Relaxed surfaces of Gd2TeS2 (Immm)

Miller indices refer to the conventional cell with roughly a = 4.3 Å, b = 5.4 Å, c = 13.7 Å. A slab's termination, or an adsorbate's site, needn't be the most stable one. Unless it was free, the lattice is the bulk crystal's, which may come from another functional.

A (011) slab (6 Gd, 6 S and 3 Te atoms), relaxed in r2SCAN+rVV10:
15
Lattice="4.2339 0 0 2.1169 7.2914 0 0 0 28.3795" pbc="T T F"
S 2.117 5.435 7.773
Gd 4.234 4.005 8.55
Te 2.117 1.776 9.047
Gd 2.117 7.022 9.969
S 4.234 5.412 10.767
S 4.234 0.379 12.681
Gd 4.234 6.07 13.425
Te 2.117 3.971 14.195
Gd 4.234 1.873 14.969
S 2.117 0.273 15.713
S 4.234 2.531 17.626
Gd 2.117 0.921 18.425
Te 2.117 6.168 19.346
Gd 4.234 3.939 19.844
S 2.117 2.509 20.62

A (101) slab (8 Gd, 8 S and 4 Te atoms, net moment 0.5 μB), relaxed in r2SCAN+rVV10 with the first 8 atoms held:
20
Lattice="5.3791 0 0 -2.6896 7.1001 0 0 0 31.4309" pbc="T T F"
Te 2.69 5.207 12.948
S 0 1.936 14.144
Gd 2.69 2.43 14.298
Gd 2.69 6.721 15.638
S 2.69 0.115 15.793
Te 2.69 3.944 16.989
S 0 0.674 18.185
Gd 2.69 1.168 18.339
S 2.69 4.533 7.74
Te 2.69 6.707 8.616
S 0 3.112 10.117
Gd 2.69 3.728 10.275
Gd 0 0.922 11.565
S 2.69 1.355 11.794
Gd 2.69 5.457 19.619
S 0 5.959 19.887
Te 2.69 2.666 21.029
S 2.69 6.393 22.36
Gd 0 7.008 22.369
Gd 2.69 4.059 23.574

A (103) slab (8 Gd, 8 S and 4 Te atoms), relaxed in r2SCAN+rVV10:
20
Lattice="5.3791 0 0 -2.6896 9.2878 0 0 0 25.3802" pbc="T T F"
S 0 4.27 7.537
Te 2.69 7.866 8.01
Gd 2.69 4.802 8.123
Gd 0 1.658 8.197
S 2.69 2.03 8.435
S 0 1.522 10.863
Te 2.69 4.938 11.125
Gd 2.69 8.033 11.082
Gd 2.69 1.844 11.188
S 0 8.433 11.519
S 2.69 7.85 13.862
Gd 2.69 5.151 14.192
Te 2.69 2.058 14.255
Gd 0 8.25 14.298
S 0 5.474 14.517
S 2.69 4.966 16.945
Gd 0 5.337 17.182
Gd 2.69 2.193 17.257
Te 0 8.418 17.37
S 0 2.725 17.843

A (001) slab (8 Gd, 8 S and 4 Te atoms), relaxed in r2SCAN+rVV10:
20
Lattice="6.8455 0 0 1.6083 6.6539 0 0 0 28.9744" pbc="T T F"
Te 2.113 1.663 7.794
Gd 3.292 0.166 9.993
Gd 0.935 3.161 9.993
S 5.536 1.663 10.483
S 2.918 4.99 10.483
S 6.34 4.99 11.524
S 2.113 1.663 11.876
Gd 4.285 3.372 12.235
Gd 8.396 6.608 12.235
Te 5.536 1.663 14.488
Te 2.918 4.99 14.488
Gd 0.058 0.045 16.74
Gd 4.169 3.281 16.74
S 6.34 4.99 17.101
S 2.113 1.663 17.451
S 5.536 1.663 18.492
S 2.918 4.99 18.492
Gd 7.52 3.491 18.983
Gd 5.161 6.489 18.983
Te 6.34 4.99 21.18

A (110) slab (8 Gd, 8 S and 4 Te atoms, net moment 0.6 μB), relaxed in r2SCAN+rVV10 with the first 10 atoms held:
20
Lattice="6.8455 0 0 -3.4227 6.7772 0 0 0 27.0643" pbc="T T F"
Te 5.536 0 11.037
S 2.113 2.765 11.037
S -1.309 4.012 11.037
Gd 4.227 2.248 12.7
Gd 0.804 4.53 12.7
Te 2.918 0 14.364
S -0.505 2.765 14.364
S 2.918 4.012 14.364
Gd 1.608 2.248 16.027
Gd -1.814 4.53 16.027
S 2.12 2.693 7.686
S -1.302 4.085 7.692
Te 2.123 0.012 7.834
Gd 0.051 2.326 9.251
Gd 3.476 4.45 9.255
S 3.843 2.607 17.681
S 0.422 4.174 17.679
Te 0.434 0.002 18.113
Gd -0.85 2.51 19.26
Gd 2.571 4.271 19.26

A (114) slab (10 Gd, 10 S and 5 Te atoms), relaxed in r2SCAN+rVV10:
25
Lattice="6.8455 0 0 1.8144 9.4976 0 0 0 25.7897" pbc="T T F"
S 8.271 8.146 7.725
Te 2.034 3.686 8.035
Gd 1.06 0.807 8.164
S 4.834 8.697 8.384
Gd 3.31 6.445 8.593
S 5.526 5.616 10.032
Gd 6.826 8.068 10.039
Te 6.566 1.191 10.754
Gd 0.818 4.097 10.873
S 2.099 6.528 10.953
S 2.917 3.322 12.473
Gd 4.264 5.731 12.454
Te 5.538 8.507 12.894
Gd 4.992 1.787 13.333
S 6.34 4.196 13.314
S 0.31 0.988 14.836
Gd 1.594 3.419 14.915
Te 2.701 6.32 15.04
Gd 4.244 8.947 15.749
S 3.73 1.899 15.755
Gd 5.945 1.071 17.195
S 6.238 8.315 17.399
Gd 1.353 6.71 17.626
Te 7.218 3.833 17.751
S 2.8 8.87 18.064

A (031) slab (12 Gd, 12 S and 6 Te atoms), relaxed in r2SCAN+rVV10:
30
Lattice="4.2339 0 0 2.1169 20.5088 0 0 0 25.3601" pbc="T T F"
S 4.234 10.799 7.632
Te 4.234 6.923 7.789
Gd 2.117 9.22 8.05
S 4.234 3.161 8.745
Gd 2.117 4.788 8.683
S 2.117 17.905 9.573
Te 2.117 14.041 9.836
Gd 4.234 16.332 10.003
Gd 4.234 11.806 10.134
S 2.117 10.042 10.549
S 2.117 4.719 11.314
Gd 4.234 2.916 11.431
Te 2.117 0.695 11.806
Gd 2.117 18.963 12.057
S 4.234 17.213 12.485
S 4.234 11.784 12.905
Gd 2.117 10.035 13.334
Te 4.234 7.793 13.582
Gd 2.117 5.572 13.96
S 4.234 3.768 14.078
S 2.117 18.959 14.841
Gd 4.234 17.193 15.256
Gd 4.234 12.666 15.387
Te 2.117 14.958 15.551
S 2.117 11.094 15.817
S 2.117 5.33 16.646
Gd 4.234 3.703 16.71
Gd 2.117 19.779 17.341
Te 2.117 1.568 17.604
S 4.234 18.199 17.758
